Relaxed point defects in TmAcO3 (Pnma)

Each is one defect in a periodic cell, named by the atoms that it adds and removes. Nearby atoms may have rearranged, and its site needn't be the most stable one. Unless it was free, the lattice is the bulk crystal's, which may come from another functional.

One O vacancy (Ac16O47Tm16), relaxed in r2SCAN:
79
Lattice="0 0 11.9113 -6.0875 8.4965 5.9556 0 -16.993 -11.9113" pbc="T T T"
Tm -3.035 -12.75 -8.93
O -1.78 -12.249 -7.171
O -0.236 -14.87 -6.569
Ac -3.321 -10.617 -6.035
Tm -0.006 -12.742 -5.926
O -4.265 -8.049 -4.767
O -1.246 -13.23 -4.196
O -1.222 -8.036 -4.181
O -2.797 -10.63 -3.611
Tm -3.038 -8.51 -2.984
Ac -5.82 -6.394 -3.045
Ac -0.263 -10.618 -2.902
O -3.258 -6.378 -2.4
O -4.852 -8.966 -1.778
O -1.805 -12.275 -1.21
O -1.807 -8.993 -1.215
O -1.796 -3.757 -1.217
O -0.231 -14.869 -0.612
O -0.263 -6.369 -0.627
Ac -3.308 -10.625 -0.07
Tm -0.001 -12.745 0.015
Tm -0.019 -8.485 0
Ac -2.818 -6.331 0.043
Tm -0.001 -4.253 0
Ac -3.25 -2.087 -0.025
Tm -6.078 -0.005 0
O -5.819 -2.133 0.61
O -4.279 -8.008 1.205
O -4.273 0.471 1.204
O -4.324 -4.752 1.268
O -1.259 -13.254 1.755
O -1.236 -8.011 1.78
O -1.254 -4.71 1.77
O -1.25 0.452 1.761
O -2.805 -10.62 2.359
O -2.815 -2.13 2.407
Ac -5.825 -6.377 2.912
Ac -5.816 2.117 2.91
Ac -0.301 -10.572 3.044
Tm -3.047 -8.484 2.972
Tm -3.051 -4.258 3.002
Tm -3.046 0.006 2.988
Ac -0.276 -2.124 3.052
O -3.288 -6.378 3.626
O -3.284 2.125 3.61
O -4.851 -8.978 4.179
O -4.852 -3.755 4.206
O -4.863 -0.465 4.184
O -4.839 4.729 4.194
O -1.807 -8.974 4.749
O -1.81 -3.78 4.77
O -1.81 -0.47 4.757
O -0.236 -6.374 5.343
Ac -3.327 -2.121 5.88
Tm -6.083 -8.495 5.952
Ac -2.769 -6.382 6.037
Ac -2.771 2.114 6.036
O -5.872 -2.117 6.589
O -5.868 6.371 6.577
O -4.268 -4.716 7.161
O -4.284 0.472 7.152
O -4.288 3.764 7.166
O -1.222 -4.719 7.743
O -1.241 0.477 7.722
O -2.807 -2.13 8.305
Tm -3.022 -4.251 8.916
Tm -3.051 -0.005 8.928
Ac -5.822 2.129 8.866
Tm -3.048 4.248 8.932
Ac -0.265 -2.128 9.006
O -3.282 2.123 9.547
O -4.866 -0.457 10.12
O -4.852 4.724 10.14
O -1.795 -0.466 10.685
Tm -6.084 4.248 11.915
Tm -6.086 8.495 11.915
Ac -2.77 2.129 11.981
O -5.838 6.372 12.532
O -4.278 3.771 13.123
